Relaxed structures: P4/nmm BiOF(001) on Fm-3m MgS(100)

1 cell of BiOF(001) on 1 of MgS(100), with [010] along [011]; the film is strained by −1.8% and −1.8% in the plane and +2.3% along its normal. The learned potential PET-MAD placed the film on the substrate, for up to three pairs of terminations. DFT then relaxed up to 6 Å on each side of the interface, with the rest of the substrate held and the rest of the film rigid, and the same atoms of each slab alone.

The interface (6 Bi, 6 F, 7 Mg, 6 O and 7 S atoms), relaxed in r2SCAN+rVV10:
32
Lattice="3.6629 0 0 0 3.6629 0 0 0 48" pbc="T T F"
S 1.83 1.828 6.648
Mg 3.66 3.662 6.831
Mg 1.831 1.831 9.259
S 3.662 3.66 9.339
Mg 0 0 11.903
S 1.831 1.831 11.903
S 0 0 14.493
Mg 1.831 1.831 14.493
Mg 0 0 17.083
S 1.831 1.831 17.083
S 0.001 0.001 19.684
Mg 1.833 1.832 19.674
Mg 0.002 0.001 22.286
S 1.833 1.832 22.263
F 0.003 0.002 24.343
Bi 1.836 1.835 25.309
O 1.836 0.003 26.627
O 0.005 1.835 26.627
Bi 0.005 0.003 27.943
F 1.837 1.835 28.803
F 0.008 0.004 30.742
Bi 1.839 1.835 31.597
O 1.839 0.004 32.922
O 0.008 1.835 32.922
Bi 0.007 0.004 34.247
F 1.839 1.835 35.1
F 0.001 0.003 37.048
Bi 1.793 1.834 37.919
O 1.801 0.003 39.233
O 3.638 1.833 39.232
Bi 3.572 3.64 40.557
F 1.934 1.879 41.367

The strained slab of P4/nmm BiOF(001) alone (6 Bi, 6 F and 6 O atoms), relaxed in r2SCAN+rVV10:
18
Lattice="3.6629 0 0 0 3.6629 0 0 0 30.24" pbc="T T F"
F 0.074 0.02 6.71
Bi 1.771 1.815 7.5
O 3.643 1.827 8.816
O 1.815 3.658 8.817
Bi 3.635 3.655 10.132
F 1.84 1.834 10.985
F 0.018 0.003 12.941
Bi 1.848 1.834 13.796
O 1.848 0.003 15.12
O 0.017 1.834 15.121
Bi 0.017 0.003 16.446
F 1.848 1.834 17.299
F 0.01 0.002 19.247
Bi 1.802 1.833 20.117
O 1.81 0.002 21.432
O 3.647 1.832 21.43
Bi 3.581 3.639 22.756
F 1.943 1.878 23.566
